Relaxed structures: R3m BaTiO3(11-20) on I-42d ZnGeAs2(101)

3 cells of BaTiO3(11-20) on 2 of ZnGeAs2(101), with [1-102] along [010]; the film is strained by +4.3% and −0.2% in the plane and −1.0% along its normal. The learned potential PET-MAD placed the film on the substrate, for up to three pairs of terminations. DFT then relaxed up to 6 Å on each side of the interface, with the rest of the substrate held and the rest of the film rigid, and the same atoms of each slab alone.

The interface (40 As, 21 Ba, 20 Ge, 63 O, 21 Ti and 20 Zn atoms), relaxed in r2SCAN+rVV10:
185
Lattice="5.655 0 0 0 12.5163 0 0 0 60.48" pbc="T T F"
As 1.782 1.786 7.317
Zn 0.071 0.336 7.837
Zn 0.446 3.406 8.55
As 1.589 5.557 8.688
As 4.087 11.476 8.771
Ge 2.813 0.984 9.378
As 1.469 9.245 9.791
Ge 0.316 7.192 9.887
As 4.262 2.873 10.045
Ge 2.863 4.764 10.628
Ge 5.632 11.012 10.64
As 1.411 0.385 11.308
As 4.172 6.7 11.358
Zn 0.024 2.284 11.935
Zn 2.749 8.642 11.858
As 1.432 4.184 12.544
As 4.24 10.441 12.562
Zn 0 6.064 13.184
Zn 2.828 12.322 13.184
As 4.241 1.691 13.818
As 1.414 7.95 13.818
Ge 2.828 3.574 14.445
Ge 0 9.832 14.445
As 4.238 5.458 15.076
As 1.41 11.716 15.076
Ge 0 1.083 15.706
Ge 2.828 7.342 15.706
As 1.414 2.966 16.334
As 4.241 9.224 16.334
Zn 0 4.851 16.967
Zn 2.828 11.109 16.967
As 4.245 0.477 17.598
As 1.417 6.735 17.598
Zn 2.828 2.361 18.229
Zn 0 8.619 18.229
As 4.241 4.247 18.863
As 1.414 10.505 18.863
Ge 2.828 6.129 19.49
Ge 0 12.387 19.49
As 1.41 1.754 20.121
As 4.238 8.013 20.121
Ge 0 3.638 20.751
Ge 2.828 9.897 20.751
As 1.414 5.521 21.378
As 4.241 11.779 21.378
Zn 2.828 1.148 22.012
Zn 0 7.406 22.012
As 4.245 3.032 22.643
As 1.417 9.29 22.643
Zn 2.828 4.916 23.274
Zn 0 11.174 23.274
As 1.414 0.543 23.907
As 4.241 6.801 23.907
Ge 0 2.426 24.535
Ge 2.828 8.684 24.535
As 1.41 4.309 25.165
As 4.238 10.568 25.165
Ge 0 6.194 25.796
Ge 2.828 12.452 25.796
As 4.241 1.818 26.424
As 1.414 8.076 26.424
Zn 2.854 3.717 27.035
Zn 0.02 9.984 27.037
As 4.268 5.589 27.715
As 1.42 11.881 27.672
Zn 2.808 7.443 28.333
Zn 5.601 1.187 28.4
As 4.201 9.36 28.843
As 1.369 3.128 28.929
Ge 2.853 11.29 29.534
Ge 0.039 5.056 29.638
As 1.482 6.884 30.3
Ge 3.139 2.596 30.419
As 4.308 0.543 30.474
Ge 5.649 8.814 30.705
As 1.163 10.905 31.235
As 4.429 4.255 31.584
Zn 2.967 6.179 32.196
Zn 2.599 9.538 32.471
As 4.468 8.177 32.677
O 2.208 5.38 33.868
O 1.84 1.006 34.062
O 1.794 9.265 34.211
Ba 0.478 3.008 34.845
Ba 0.413 11.326 34.853
Ba 0.515 7.141 35.146
O 3.312 3.147 35.238
Ti 3.046 0.81 35.319
O 3.322 11.495 35.256
Ti 3.143 4.978 35.367
Ti 3.152 9.119 35.422
O 3.347 7.315 35.458
O 4.857 1.038 36.415
O 4.793 5.143 36.467
O 4.874 9.389 36.483
O 1.86 5.104 36.64
O 1.942 0.97 36.752
O 1.993 9.303 36.82
Ti 0.327 0.789 37.929
Ba 3.233 2.942 38.021
O 0.414 3.144 37.975
Ti 0.338 4.934 37.987
O 0.408 7.327 37.978
Ti 0.35 9.154 37.988
Ba 3.23 11.331 38.029
O 0.411 11.499 37.964
Ba 3.223 7.126 38.078
O 4.659 0.982 39.322
O 4.66 5.13 39.343
O 4.654 9.317 39.347
O 1.845 0.987 39.441
O 1.835 5.139 39.403
O 1.825 9.327 39.462
Ti 3.158 0.8 40.788
Ba 0.372 2.96 40.791
O 3.217 3.143 40.795
Ti 3.158 4.972 40.788
Ba 0.372 7.132 40.791
O 3.217 7.315 40.795
Ti 3.158 9.144 40.788
Ba 0.372 11.304 40.791
O 3.217 11.487 40.795
O 1.854 0.965 42.194
O 4.683 0.967 42.2
O 1.854 5.137 42.194
O 4.683 5.139 42.2
O 1.854 9.309 42.194
O 4.683 9.311 42.2
Ti 0.33 0.8 43.587
Ba 3.2 2.96 43.59
O 0.39 3.143 43.594
Ti 0.33 4.972 43.587
Ba 3.2 7.132 43.59
O 0.39 7.315 43.594
Ti 0.33 9.144 43.587
Ba 3.2 11.304 43.59
O 0.39 11.487 43.594
O 1.855 0.967 45
O 4.682 0.965 44.994
O 1.855 5.139 45
O 4.682 5.137 44.994
O 1.855 9.311 45
O 4.682 9.309 44.994
Ti 3.158 0.8 46.386
Ba 0.372 2.96 46.389
O 3.217 3.143 46.394
Ti 3.158 4.972 46.386
Ba 0.372 7.132 46.389
O 3.217 7.315 46.394
Ti 3.158 9.144 46.386
Ba 0.372 11.304 46.389
O 3.217 11.487 46.394
O 1.854 0.965 47.793
O 4.683 0.967 47.799
O 1.854 5.137 47.793
O 4.683 5.139 47.799
O 1.854 9.309 47.793
O 4.683 9.311 47.799
Ti 0.324 0.783 49.212
Ba 3.224 2.953 49.152
O 0.402 3.139 49.215
Ti 0.324 4.955 49.212
Ba 3.224 7.125 49.152
O 0.402 7.311 49.215
Ti 0.324 9.127 49.212
Ba 3.224 11.297 49.152
O 0.402 11.483 49.215
O 1.907 0.954 50.457
O 1.907 5.126 50.457
O 1.907 9.298 50.457
O 4.828 1.002 50.704
O 4.828 5.174 50.704
O 4.828 9.346 50.704
Ti 3.05 0.804 51.858
O 3.357 3.128 51.926
Ti 3.05 4.976 51.858
O 3.357 7.3 51.926
Ti 3.05 9.148 51.858
O 3.357 11.472 51.926
Ba 0.46 2.97 52.142
Ba 0.46 7.142 52.142
Ba 0.46 11.314 52.142
O 1.869 0.976 53.133
O 1.869 5.148 53.133
O 1.869 9.32 53.133

The strained slab of R3m BaTiO3(11-20) alone (21 Ba, 63 O and 21 Ti atoms), relaxed in r2SCAN+rVV10:
105
Lattice="5.655 0 0 0 12.5163 0 0 0 33.6" pbc="T T F"
O 1.859 0.992 7.276
O 1.859 5.164 7.276
O 1.857 9.337 7.276
Ba 0.471 3.002 8.253
Ba 0.472 7.174 8.253
Ba 0.471 11.346 8.253
Ti 3.055 0.834 8.537
O 3.349 3.147 8.481
Ti 3.055 5.005 8.537
O 3.349 7.322 8.48
Ti 3.054 9.179 8.537
O 3.349 11.492 8.48
O 4.847 1.019 9.663
O 4.847 5.192 9.663
O 4.847 9.364 9.664
O 1.926 5.144 9.95
O 1.926 0.971 9.95
O 1.926 9.316 9.95
Ti 0.321 0.805 11.174
Ba 3.224 2.981 11.236
O 0.409 3.159 11.164
Ti 0.321 4.977 11.174
Ba 3.224 7.153 11.235
O 0.409 7.331 11.165
Ti 0.321 9.149 11.174
Ba 3.224 11.325 11.236
O 0.408 11.503 11.165
O 4.651 0.985 12.54
O 4.651 5.157 12.54
O 4.651 9.329 12.541
O 1.831 0.994 12.639
O 1.831 5.166 12.639
O 1.832 9.338 12.639
Ti 3.152 0.814 13.991
Ba 0.366 2.974 13.994
O 3.211 3.158 13.998
Ti 3.152 4.987 13.991
Ba 0.366 7.146 13.994
O 3.211 7.33 13.998
Ti 3.152 9.159 13.991
Ba 0.366 11.318 13.994
O 3.211 11.502 13.998
O 1.848 0.979 15.398
O 4.677 0.981 15.403
O 1.848 5.151 15.398
O 4.677 5.154 15.403
O 1.848 9.323 15.398
O 4.677 9.326 15.403
Ti 0.324 0.814 16.79
Ba 3.194 2.974 16.793
O 0.384 3.158 16.797
Ti 0.324 4.987 16.79
Ba 3.194 7.146 16.793
O 0.384 7.33 16.797
Ti 0.324 9.159 16.79
Ba 3.194 11.318 16.793
O 0.384 11.502 16.797
O 1.85 0.981 18.203
O 4.676 0.979 18.197
O 1.85 5.154 18.203
O 4.676 5.151 18.197
O 1.85 9.326 18.203
O 4.676 9.323 18.197
Ti 3.152 0.814 19.59
Ba 0.366 2.974 19.592
O 3.211 3.158 19.597
Ti 3.152 4.987 19.59
Ba 0.366 7.146 19.592
O 3.211 7.33 19.597
Ti 3.152 9.159 19.59
Ba 0.366 11.318 19.592
O 3.211 11.502 19.597
O 1.848 0.979 20.996
O 4.677 0.981 21.002
O 1.848 5.151 20.996
O 4.677 5.154 21.002
O 1.848 9.323 20.996
O 4.677 9.326 21.002
Ti 0.318 0.797 22.415
Ba 3.218 2.967 22.355
O 0.397 3.153 22.418
Ti 0.318 4.969 22.415
Ba 3.218 7.139 22.355
O 0.397 7.325 22.418
Ti 0.318 9.141 22.415
Ba 3.218 11.312 22.355
O 0.397 11.497 22.418
O 1.901 0.968 23.66
O 1.901 5.141 23.66
O 1.901 9.313 23.66
O 4.822 1.016 23.907
O 4.822 5.188 23.907
O 4.822 9.361 23.907
Ti 3.045 0.818 25.061
O 3.352 3.142 25.129
Ti 3.045 4.99 25.061
O 3.352 7.314 25.129
Ti 3.045 9.162 25.061
O 3.352 11.486 25.129
Ba 0.454 2.984 25.345
Ba 0.454 7.156 25.345
Ba 0.454 11.328 25.345
O 1.863 0.99 26.335
O 1.863 5.162 26.335
O 1.863 9.335 26.335
